Relaxed surfaces of GeFe3Ni12 (Im-3m)

Miller indices refer to the conventional cell with roughly a = 7.0 Å. A slab's termination, or an adsorbate's site, needn't be the most stable one. Unless it was free, the lattice is the bulk crystal's, which may come from another functional.

A (111) slab (12 Fe, 4 Ge and 48 Ni atoms, net moment 62.1 μB), relaxed in RPBE:
64
Lattice="10.1481 0 0 5.074 8.7885 0 0 0 20.3817" pbc="T T F"
Ge 0 0 6.979
Ni 3.817 2.203 7.13
Ni 6.332 2.203 7.13
Ni 8.881 2.207 7.119
Ni 11.416 2.207 7.119
Ni 5.074 4.382 7.13
Fe 7.628 4.404 7.132
Ni 10.148 4.39 7.139
Fe 12.668 4.404 7.132
Ni 6.352 6.587 7.119
Ni 8.876 6.594 7.139
Ni 11.421 6.594 7.139
Ni 13.945 6.587 7.119
Ni 7.619 8.783 7.119
Fe 10.148 8.768 7.132
Ni 12.677 8.783 7.119
Ge 5.074 2.929 9.145
Fe 10.148 2.923 9.117
Fe 7.605 7.327 9.117
Fe 12.691 7.327 9.117
Ni 1.266 0.731 9.179
Ni 3.786 0.715 9.15
Ni 6.362 0.715 9.15
Ni 8.882 0.731 9.179
Ni 2.512 2.921 9.15
Ni 7.636 2.921 9.15
Ni 8.867 5.12 9.173
Ni 11.429 5.12 9.173
Ni 3.8 5.153 9.15
Ni 6.348 5.153 9.15
Ni 5.074 7.327 9.179
Ni 10.148 7.338 9.173
Ni 5.074 1.451 11.209
Ni 10.148 1.462 11.203
Ni 8.874 3.636 11.231
Ni 11.422 3.636 11.231
Ni 3.793 3.669 11.209
Ni 6.355 3.669 11.209
Ni 7.586 5.867 11.231
Ge 10.148 5.859 11.237
Ni 12.71 5.867 11.231
Ni 6.34 8.058 11.203
Ni 8.86 8.074 11.231
Ni 11.436 8.074 11.231
Ni 13.956 8.058 11.203
Fe 2.531 1.462 11.265
Fe 7.617 1.462 11.265
Fe 5.074 5.865 11.265
Fe 5.074 0.02 13.25
Ni 3.801 2.195 13.243
Ni 6.347 2.195 13.243
Fe 2.554 4.384 13.25
Ni 5.074 4.399 13.243
Fe 7.594 4.384 13.25
Ni 2.545 0.006 13.262
Ni 7.603 0.006 13.262
Ni 1.278 2.201 13.262
Ni 8.87 2.201 13.262
Ni 10.148 4.407 13.252
Ni 3.807 6.581 13.262
Ni 6.342 6.581 13.262
Ni 8.891 6.585 13.252
Ni 11.406 6.585 13.252
Ge 0 0 13.403

A (111) slab with H added as an adsorbate (12 Fe, 4 Ge, 1 H and 48 Ni atoms, net moment 62.2 μB), relaxed in RPBE with the first 32 atoms held:
65
Lattice="10.1481 0 0 5.074 8.7885 0 0 0 20.3817" pbc="T T F"
Ge 0 0 5.729
Ni 3.817 2.203 5.88
Ni 6.332 2.203 5.88
Ni 8.881 2.207 5.869
Ni 11.416 2.207 5.869
Ni 5.074 4.382 5.88
Fe 7.628 4.404 5.882
Ni 10.148 4.39 5.889
Fe 12.668 4.404 5.882
Ni 6.352 6.587 5.869
Ni 8.876 6.594 5.889
Ni 11.421 6.594 5.889
Ni 13.945 6.587 5.869
Ni 7.619 8.783 5.869
Fe 10.148 8.768 5.882
Ni 12.677 8.783 5.869
Ni 1.266 0.731 7.929
Ni 3.786 0.715 7.9
Ni 6.362 0.715 7.9
Ni 8.882 0.731 7.929
Ni 2.512 2.921 7.9
Ge 5.074 2.929 7.895
Ni 7.636 2.921 7.9
Fe 10.148 2.923 7.867
Ni 8.867 5.12 7.923
Ni 11.429 5.12 7.923
Ni 3.8 5.153 7.9
Ni 6.348 5.153 7.9
Ni 5.074 7.327 7.929
Fe 7.605 7.327 7.867
Ni 10.148 7.338 7.923
Fe 12.691 7.327 7.867
Ni 5.074 1.448 9.959
Fe 2.532 1.462 10.014
Fe 7.616 1.462 10.014
Ni 10.148 1.464 9.953
Ni 8.878 3.639 9.986
Ni 11.418 3.639 9.986
Ni 3.791 3.67 9.959
Ni 6.357 3.67 9.959
Fe 5.074 5.865 10.014
Ni 7.59 5.869 9.986
Ge 10.148 5.859 9.996
Ni 12.706 5.869 9.986
Ni 6.341 8.057 9.953
Ni 8.861 8.069 9.986
Ni 11.435 8.069 9.986
Ni 13.955 8.057 9.953
Ni 2.542 0.006 12.011
Fe 5.074 0.041 11.996
Ni 7.606 0.006 12.011
Ni 1.276 2.198 12.011
Ni 3.8 2.194 11.989
Ni 6.349 2.194 11.989
Ni 8.872 2.198 12.011
Fe 2.572 4.374 11.996
Ni 5.074 4.401 11.989
Fe 7.576 4.374 11.996
Ni 10.148 4.407 12.043
Ni 3.808 6.584 12.011
Ni 6.34 6.584 12.011
Ni 8.891 6.585 12.043
Ni 11.405 6.585 12.043
Ge 0 0 12.144
H 10.148 5.859 12.983

A (111) slab with H added as an adsorbate (12 Fe, 4 Ge, 1 H and 48 Ni atoms, net moment 62.2 μB), relaxed in RPBE with the first 32 atoms held:
65
Lattice="10.1481 0 0 5.074 8.7885 0 0 0 20.3817" pbc="T T F"
Ge 0 0 5.729
Ni 3.817 2.203 5.88
Ni 6.332 2.203 5.88
Ni 8.881 2.207 5.869
Ni 11.416 2.207 5.869
Ni 5.074 4.382 5.88
Fe 7.628 4.404 5.882
Ni 10.148 4.39 5.889
Fe 12.668 4.404 5.882
Ni 6.352 6.587 5.869
Ni 8.876 6.594 5.889
Ni 11.421 6.594 5.889
Ni 13.945 6.587 5.869
Ni 7.619 8.783 5.869
Fe 10.148 8.768 5.882
Ni 12.677 8.783 5.869
Ni 1.266 0.731 7.929
Ni 3.786 0.715 7.9
Ni 6.362 0.715 7.9
Ni 8.882 0.731 7.929
Ni 2.512 2.921 7.9
Ge 5.074 2.929 7.895
Ni 7.636 2.921 7.9
Fe 10.148 2.923 7.867
Ni 8.867 5.12 7.923
Ni 11.429 5.12 7.923
Ni 3.8 5.153 7.9
Ni 6.348 5.153 7.9
Ni 5.074 7.327 7.929
Fe 7.605 7.327 7.867
Ni 10.148 7.338 7.923
Fe 12.691 7.327 7.867
Fe 2.533 1.463 10.014
Ni 5.074 1.45 9.96
Fe 7.618 1.463 10.013
Ni 10.149 1.464 9.952
Ni 8.874 3.634 9.979
Ni 11.415 3.644 9.992
Ni 3.793 3.669 9.96
Ni 6.36 3.672 9.968
Fe 5.075 5.866 10.013
Ni 7.584 5.868 9.979
Ge 10.144 5.857 9.996
Ni 12.709 5.867 9.983
Ni 6.343 8.057 9.952
Ni 8.863 8.064 9.992
Ni 11.436 8.072 9.983
Ni 13.956 8.058 9.953
Ni 2.542 0.008 12.011
Fe 5.074 0.03 11.999
Ni 7.602 0.008 12.012
Ni 1.278 2.198 12.011
Ni 3.803 2.196 11.992
Ni 6.351 2.197 11.99
Ni 8.871 2.185 12.009
Fe 2.563 4.379 11.999
Ni 5.078 4.402 11.99
Fe 7.585 4.379 12.014
Ni 10.157 4.398 12.035
Ni 3.808 6.579 12.012
Ni 6.328 6.59 12.009
Ni 8.887 6.598 12.035
Ni 11.42 6.593 12.005
Ge 15.22 8.787 12.147
H 9.01 5.202 12.973

A (111) slab with H added as an adsorbate (12 Fe, 4 Ge, 1 H and 48 Ni atoms, net moment 61.9 μB), relaxed in RPBE with the first 32 atoms held:
65
Lattice="10.1481 0 0 5.074 8.7885 0 0 0 20.3817" pbc="T T F"
Ge 0 0 5.729
Ni 3.817 2.203 5.88
Ni 6.332 2.203 5.88
Ni 8.881 2.207 5.869
Ni 11.416 2.207 5.869
Ni 5.074 4.382 5.88
Fe 7.628 4.404 5.882
Ni 10.148 4.39 5.889
Fe 12.668 4.404 5.882
Ni 6.352 6.587 5.869
Ni 8.876 6.594 5.889
Ni 11.421 6.594 5.889
Ni 13.945 6.587 5.869
Ni 7.619 8.783 5.869
Fe 10.148 8.768 5.882
Ni 12.677 8.783 5.869
Ni 1.266 0.731 7.929
Ni 3.786 0.715 7.9
Ni 6.362 0.715 7.9
Ni 8.882 0.731 7.929
Ni 2.512 2.921 7.9
Ge 5.074 2.929 7.895
Ni 7.636 2.921 7.9
Fe 10.148 2.923 7.867
Ni 8.867 5.12 7.923
Ni 11.429 5.12 7.923
Ni 3.8 5.153 7.9
Ni 6.348 5.153 7.9
Ni 5.074 7.327 7.929
Fe 7.605 7.327 7.867
Ni 10.148 7.338 7.923
Fe 12.691 7.327 7.867
Ni 13.952 8.055 9.949
Fe 2.528 1.46 10.003
Ni 5.072 1.453 9.962
Fe 7.614 1.46 10.015
Ni 10.149 1.464 9.958
Ni 8.873 3.635 9.982
Ni 11.421 3.633 9.989
Ni 3.794 3.666 9.962
Ni 6.354 3.668 9.96
Fe 5.071 5.864 10.015
Ni 7.584 5.867 9.982
Ge 10.146 5.858 9.986
Ni 12.709 5.864 9.982
Ni 6.342 8.057 9.958
Ni 8.857 8.075 9.989
Ni 11.433 8.075 9.982
Fe 5.09 0.009 11.998
Ni 7.599 0.005 12.012
Ni 3.797 2.192 12.016
Ni 6.346 2.196 11.989
Ni 8.865 2.202 12.011
Fe 2.553 4.403 11.998
Ni 5.075 4.398 11.989
Fe 7.592 4.383 12.002
Ni 10.145 4.401 12.001
Ni 3.804 6.578 12.012
Ni 6.339 6.576 12.011
Ni 8.884 6.585 12.001
Ni 11.4 6.582 12
Ni 2.531 0.012 12.053
Ni 1.276 2.186 12.053
Ge 15.203 8.778 12.128
H 2.575 1.486 12.964

A (111) slab with OH added as an adsorbate (12 Fe, 4 Ge, 1 H, 48 Ni and 1 O atoms, net moment 62.4 μB), relaxed in RPBE with the first 32 atoms held:
66
Lattice="10.1481 0 0 5.074 8.7885 0 0 0 20.3817" pbc="T T F"
Ge 0 0 5.729
Ni 3.817 2.203 5.88
Ni 6.332 2.203 5.88
Ni 8.881 2.207 5.869
Ni 11.416 2.207 5.869
Ni 5.074 4.382 5.88
Fe 7.628 4.404 5.882
Ni 10.148 4.39 5.889
Fe 12.668 4.404 5.882
Ni 6.352 6.587 5.869
Ni 8.876 6.594 5.889
Ni 11.421 6.594 5.889
Ni 13.945 6.587 5.869
Ni 7.619 8.783 5.869
Fe 10.148 8.768 5.882
Ni 12.677 8.783 5.869
Ni 1.266 0.731 7.929
Ni 3.786 0.715 7.9
Ni 6.362 0.715 7.9
Ni 8.882 0.731 7.929
Ni 2.512 2.921 7.9
Ge 5.074 2.929 7.895
Ni 7.636 2.921 7.9
Fe 10.148 2.923 7.867
Ni 8.867 5.12 7.923
Ni 11.429 5.12 7.923
Ni 3.8 5.153 7.9
Ni 6.348 5.153 7.9
Ni 5.074 7.327 7.929
Fe 7.605 7.327 7.867
Ni 10.148 7.338 7.923
Fe 12.691 7.327 7.867
Ni 10.145 1.468 9.947
Ni 13.949 8.057 9.947
Ni 5.075 1.45 9.953
Fe 2.531 1.465 10.007
Fe 7.613 1.463 10.003
Ni 11.426 3.644 9.998
Ni 3.788 3.672 9.964
Ni 6.356 3.668 9.953
Ni 8.891 3.659 10.003
Fe 5.071 5.864 10.007
Ni 7.582 5.868 9.974
Ge 10.161 5.851 10.013
Ni 12.705 5.859 9.998
Ni 11.425 8.048 10.003
Ni 6.337 8.059 9.952
Ni 8.857 8.076 9.974
Ni 2.546 0.007 12.011
Fe 5.068 0.038 11.994
Ni 7.609 0.022 12.001
Ni 1.274 2.151 11.994
Ni 3.801 2.189 11.987
Ni 6.341 2.198 11.989
Ni 8.859 2.187 12.001
Ni 5.078 4.401 11.987
Fe 7.575 4.38 11.994
Ni 3.847 6.609 11.994
Ni 6.341 6.58 12.011
Ni 8.846 6.61 11.984
Fe 2.606 4.354 12.067
Ni 10.078 4.374 12.071
Ni 11.399 6.661 12.071
Ge 5.075 8.788 12.15
O 11.426 5.121 13.384
H 11.346 5.168 14.349
